Relaxed structures from a DFT study of the reaction Ga(C2H5)3(g) + H* → Ga(C2H5)2* + C2H6(g) (exchange with a surface group; the molecule's C atom bonds to the surface group's H atom, and the rest of the molecule stays on the surface) at a surface P atom on H-covered InP(001)-2×2

They can include metastable forms and reference structures, such as a clean host or a free molecule. Learned potentials proposed many of the starting structures, and made any amorphous part.

A slab (C6GaH31In24P32), relaxed in r2SCAN+rVV10 with the first 28 atoms held:
94
Lattice="11.7716 0 0 0 11.7716 0 0 0 27.5" pbc="T T F"
H 0.703 0.703 6
H 6.588 0.703 6
H 2.24 2.24 6
H 8.126 2.24 6
H 5.183 5.183 6
H 11.069 5.183 6
H 0.703 6.588 6
H 6.588 6.588 6
H 2.24 8.126 6
H 8.126 8.126 6
H 5.183 11.069 6
H 11.069 11.069 6
P 1.472 1.472 6.929
P 7.357 1.472 6.929
P 4.414 4.414 6.929
P 10.3 4.414 6.929
P 1.472 7.357 6.929
P 7.357 7.357 6.929
P 4.414 10.3 6.929
P 10.3 10.3 6.929
In 2.943 0 8.4
In 8.829 0 8.4
In 0 2.943 8.4
In 5.886 2.943 8.4
In 2.943 5.886 8.4
In 8.829 5.886 8.4
In 0 8.829 8.4
In 5.886 8.829 8.4
P 4.466 1.452 9.874
P 10.236 1.565 9.881
P 7.45 4.348 9.864
P 1.452 4.463 9.87
P 10.348 7.338 9.875
P 4.351 7.449 9.877
P 1.563 10.235 9.859
P 7.338 10.351 9.869
In 0.041 0.025 11.142
In 5.924 5.911 11.139
In 2.996 3.001 11.219
In 8.889 8.898 11.22
In 5.929 0.033 11.478
In 8.885 3.023 11.539
In 0.035 5.912 11.477
In 3.001 8.909 11.526
P 7.395 7.386 12.549
P 1.521 1.483 12.557
P 4.484 4.461 12.583
P 10.374 10.352 12.589
P 1.502 7.409 13.041
P 7.397 1.515 13.064
P 10.357 4.475 13.102
P 4.465 10.372 13.082
In 3.174 5.839 14.246
In 2.915 0.283 14.324
In 0.114 2.716 14.268
In 5.678 3.036 14.302
In 8.807 6.202 14.295
In 6.029 8.681 14.253
In 11.584 8.937 14.314
In 9.132 11.767 14.277
P 2.256 3.696 15.447
P 8.166 9.613 15.441
P 6.655 5.201 15.48
P 0.756 11.102 15.484
P 5.084 6.776 15.68
P 10.967 0.899 15.823
P 3.823 2.148 15.832
P 9.714 8.046 15.826
H 1.648 6.979 16.247
H 3.371 9.517 16.343
H 1.913 4.048 16.773
H 6.93 4.947 16.845
H 7.806 9.937 16.77
H 1.08 10.79 16.824
H 5.002 9.947 16.854
C 4.045 9.544 17.213
C 1.404 7.14 17.308
H 1.177 8.206 17.407
H 0.47 6.598 17.499
H 7.448 7.62 17.845
Ga 4.28 7.669 17.914
H 3.291 11.474 17.968
H 2.72 5.643 18.167
C 2.55 6.723 18.224
C 3.474 10.448 18.308
H 2.526 10.059 18.694
C 7.093 7.93 18.834
H 7.012 9.021 18.814
C 5.757 7.282 19.178
H 4.156 10.511 19.16
H 5.867 6.194 19.25
H 2.27 6.918 19.266
H 7.886 7.68 19.546
H 5.424 7.606 20.171

A slab (C6GaH31In24P32), relaxed in r2SCAN+rVV10 with the first 28 atoms held:
94
Lattice="11.7716 0 0 0 11.7716 0 0 0 27.5" pbc="T T F"
H 0.703 0.703 6
H 6.588 0.703 6
H 2.24 2.24 6
H 8.126 2.24 6
H 5.183 5.183 6
H 11.069 5.183 6
H 0.703 6.588 6
H 6.588 6.588 6
H 2.24 8.126 6
H 8.126 8.126 6
H 5.183 11.069 6
H 11.069 11.069 6
P 1.472 1.472 6.929
P 7.357 1.472 6.929
P 4.414 4.414 6.929
P 10.3 4.414 6.929
P 1.472 7.357 6.929
P 7.357 7.357 6.929
P 4.414 10.3 6.929
P 10.3 10.3 6.929
In 2.943 0 8.4
In 8.829 0 8.4
In 0 2.943 8.4
In 5.886 2.943 8.4
In 2.943 5.886 8.4
In 8.829 5.886 8.4
In 0 8.829 8.4
In 5.886 8.829 8.4
P 4.466 1.451 9.877
P 10.235 1.564 9.878
P 7.447 4.351 9.865
P 1.451 4.465 9.867
P 10.349 7.339 9.877
P 4.351 7.45 9.877
P 1.567 10.232 9.862
P 7.337 10.351 9.868
In 0.038 0.021 11.137
In 5.923 5.915 11.144
In 2.996 3.006 11.215
In 8.886 8.898 11.219
In 5.927 0.027 11.481
In 8.882 3.02 11.534
In 0.043 5.917 11.477
In 3.008 8.909 11.534
P 1.516 1.487 12.545
P 4.474 4.471 12.583
P 7.392 7.393 12.555
P 10.371 10.351 12.587
P 7.395 1.511 13.059
P 10.36 4.476 13.087
P 1.513 7.407 13.05
P 4.472 10.366 13.101
In 2.909 0.295 14.313
In 0.111 2.722 14.255
In 5.674 3.036 14.287
In 3.185 5.844 14.272
In 8.818 6.197 14.283
In 6.042 8.67 14.284
In 11.591 8.939 14.306
In 9.127 11.763 14.277
P 2.246 3.7 15.44
P 6.677 5.182 15.453
P 8.19 9.599 15.463
P 0.746 11.115 15.474
P 5.111 6.751 15.717
P 10.959 0.911 15.812
P 3.817 2.158 15.822
P 9.739 8.026 15.821
H 3.69 9.586 16.273
H 1.996 7.234 16.369
H 1.89 4.034 16.767
H 6.962 4.895 16.808
H 7.856 9.924 16.798
H 1.057 10.803 16.815
H 4.115 11.074 17.134
C 3.851 10.017 17.272
H 0.736 6.559 17.401
C 1.668 7.138 17.415
H 1.405 8.148 17.739
H 5.889 9.39 17.654
H 2.881 9.998 17.773
H 7.702 6.966 17.886
H 2.837 5.449 18.11
C 4.889 9.238 18.072
Ga 4.597 7.265 18.189
C 2.746 6.523 18.305
H 6.04 5.224 18.828
C 7.421 6.903 18.943
C 6.04 6.277 19.131
H 4.937 9.632 19.093
H 7.447 7.926 19.327
H 2.435 6.599 19.354
H 8.217 6.347 19.45
H 5.777 6.266 20.196

A slab (C6GaH31In24P32), relaxed in r2SCAN+rVV10 with the first 28 atoms held:
94
Lattice="11.7716 0 0 0 11.7716 0 0 0 27.5" pbc="T T F"
H 0.703 0.703 6
H 6.588 0.703 6
H 2.24 2.24 6
H 8.126 2.24 6
H 5.183 5.183 6
H 11.069 5.183 6
H 0.703 6.588 6
H 6.588 6.588 6
H 2.24 8.126 6
H 8.126 8.126 6
H 5.183 11.069 6
H 11.069 11.069 6
P 1.472 1.472 6.929
P 7.357 1.472 6.929
P 4.414 4.414 6.929
P 10.3 4.414 6.929
P 1.472 7.357 6.929
P 7.357 7.357 6.929
P 4.414 10.3 6.929
P 10.3 10.3 6.929
In 2.943 0 8.4
In 8.829 0 8.4
In 0 2.943 8.4
In 5.886 2.943 8.4
In 2.943 5.886 8.4
In 8.829 5.886 8.4
In 0 8.829 8.4
In 5.886 8.829 8.4
P 4.468 1.448 9.874
P 10.237 1.562 9.881
P 7.452 4.348 9.864
P 1.451 4.465 9.866
P 10.348 7.34 9.873
P 4.349 7.451 9.878
P 1.562 10.238 9.863
P 7.34 10.351 9.871
In 5.924 5.912 11.137
In 0.034 0.02 11.152
In 2.997 3.002 11.208
In 8.899 8.906 11.221
In 5.933 0.032 11.482
In 8.887 3.02 11.539
In 0.037 5.917 11.472
In 2.997 8.909 11.532
P 7.399 7.391 12.539
P 1.506 1.504 12.551
P 4.483 4.456 12.573
P 10.385 10.339 12.611
P 1.497 7.407 13.042
P 7.404 1.51 13.067
P 10.361 4.478 13.095
P 4.462 10.376 13.092
In 3.174 5.843 14.232
In 6.046 8.686 14.246
In 2.903 0.309 14.302
In 0.115 2.733 14.282
In 5.679 3.035 14.291
In 8.813 6.202 14.279
In 9.14 11.765 14.289
In 11.6 8.93 14.352
P 2.265 3.71 15.456
P 6.668 5.195 15.453
P 8.17 9.609 15.463
P 0.761 11.117 15.49
P 5.096 6.767 15.644
P 10.971 0.912 15.831
P 3.827 2.154 15.828
P 9.707 8.029 15.835
H 2.349 8.605 16.268
H 1.804 6.959 16.595
H 1.943 4.07 16.786
H 6.936 4.935 16.817
H 7.793 9.918 16.791
H 1.101 10.819 16.829
C 2.239 7.853 17.065
H 5.127 9.744 17.475
Ga 4.058 7.433 17.837
H 0.296 8.595 17.802
C 1.303 8.361 18.166
H 4.032 4.92 18.34
H 6.224 8.689 18.349
C 5.18 9.018 18.298
H 1.697 9.265 18.637
H 6.396 5.695 18.94
C 4.215 5.803 18.963
H 1.189 7.616 18.957
C 4.783 9.689 19.614
H 3.764 10.083 19.576
C 5.571 5.69 19.659
H 3.41 5.811 19.707
H 5.438 10.527 19.873
H 5.666 4.776 20.254
H 5.746 6.534 20.33
H 4.819 8.984 20.448

A slab (C4GaH25In24P32), relaxed in r2SCAN+rVV10 with the first 28 atoms held:
86
Lattice="11.7716 0 0 0 11.7716 0 0 0 27.5" pbc="T T F"
H 0.703 0.703 6
H 6.588 0.703 6
H 2.24 2.24 6
H 8.126 2.24 6
H 5.183 5.183 6
H 11.069 5.183 6
H 0.703 6.588 6
H 6.588 6.588 6
H 2.24 8.126 6
H 8.126 8.126 6
H 5.183 11.069 6
H 11.069 11.069 6
P 1.472 1.472 6.929
P 7.357 1.472 6.929
P 4.414 4.414 6.929
P 10.3 4.414 6.929
P 1.472 7.357 6.929
P 7.357 7.357 6.929
P 4.414 10.3 6.929
P 10.3 10.3 6.929
In 2.943 0 8.4
In 8.829 0 8.4
In 0 2.943 8.4
In 5.886 2.943 8.4
In 2.943 5.886 8.4
In 8.829 5.886 8.4
In 0 8.829 8.4
In 5.886 8.829 8.4
P 4.467 1.451 9.876
P 10.23 1.569 9.875
P 7.448 4.351 9.868
P 1.451 4.467 9.868
P 10.352 7.337 9.876
P 4.353 7.446 9.875
P 1.567 10.231 9.862
P 7.336 10.352 9.869
In 0.035 0.026 11.125
In 3.003 3.011 11.214
In 5.92 5.913 11.151
In 8.887 8.895 11.215
In 5.94 0.043 11.483
In 8.884 3.022 11.545
In 0.029 5.905 11.482
In 3.008 8.9 11.529
P 1.502 1.501 12.532
P 7.413 7.374 12.549
P 4.49 4.454 12.592
P 10.363 10.364 12.577
P 1.506 7.4 13.046
P 7.397 1.523 13.077
P 10.352 4.476 13.109
P 4.474 10.366 13.08
In 6.071 8.69 14.24
In 9.137 0.006 14.278
In 2.914 0.306 14.265
In 0.106 2.718 14.265
In 5.732 3.103 14.344
In 3.163 5.813 14.25
In 8.75 6.146 14.333
In 11.573 8.938 14.277
P 2.26 3.672 15.455
P 8.195 9.607 15.456
P 0.773 11.095 15.451
P 6.721 5.147 15.627
P 5.119 6.751 15.624
P 10.986 0.888 15.822
P 3.835 2.129 15.797
P 9.733 8.027 15.798
H 1.925 4.013 16.787
H 7.834 9.922 16.787
H 1.114 10.775 16.787
Ga 5.923 5.951 17.788
H 4.32 3.982 17.936
H 7.888 7.558 17.958
H 2.852 6.066 18.111
H 5.797 9.02 18.101
C 4.555 4.803 18.618
C 7.058 7.323 18.629
C 3.293 5.584 18.988
C 6.27 8.584 18.985
H 2.528 4.934 19.423
H 6.913 9.353 19.424
H 4.998 4.347 19.509
H 7.502 6.882 19.528
H 3.499 6.372 19.715
H 5.473 8.379 19.703
